Relaxed structures: Pm-3m TiRe(100) on Fm-3m TiC(100)

1 cell of TiRe(100) on 1 of TiC(100), with [001] along [011]; the film is strained by −1.2% and −1.2% in the plane and +1.6% along its normal. The learned potential PET-MAD placed the film on the substrate, for up to three pairs of terminations. DFT then relaxed up to 6 Å on each side of the interface, with the rest of the substrate held and the rest of the film rigid, and the same atoms of each slab alone.

The interface (6 C, 4 Re and 10 Ti atoms), relaxed in r2SCAN+rVV10:
20
Lattice="3.0589 0 0 0 3.0589 0 0 0 38.4" pbc="T T F"
C 3.058 0 7.424
Ti 1.528 1.53 7.525
Ti 3.058 0.002 9.614
C 1.528 1.529 9.597
Ti 1.528 1.532 11.758
C 3.059 3.058 11.751
Ti 3.058 0.001 13.917
C 1.529 1.53 13.91
C 3.058 0 16.075
Ti 1.529 1.53 16.055
Ti 3.058 0 18.174
C 1.528 1.53 18.223
Re 1.528 1.529 20.215
Ti 3.057 3.059 21.746
Re 1.527 1.529 23.306
Ti 3.057 3.058 24.887
Re 1.527 1.529 26.449
Ti 3.058 0.003 27.998
Re 1.527 1.529 29.639
Ti 0 0.001 31.037

The strained slab of Pm-3m TiRe(100) alone (4 Re and 4 Ti atoms), relaxed in r2SCAN+rVV10:
8
Lattice="3.0589 0 0 0 3.0589 0 0 0 24" pbc="T T F"
Re 1.524 1.524 6.61
Ti 3.053 3.053 8.068
Re 1.523 1.523 9.616
Ti 3.053 3.053 11.2
Re 1.523 1.524 12.764
Ti 3.054 3.056 14.313
Re 1.523 1.523 15.955
Ti 3.055 3.054 17.352
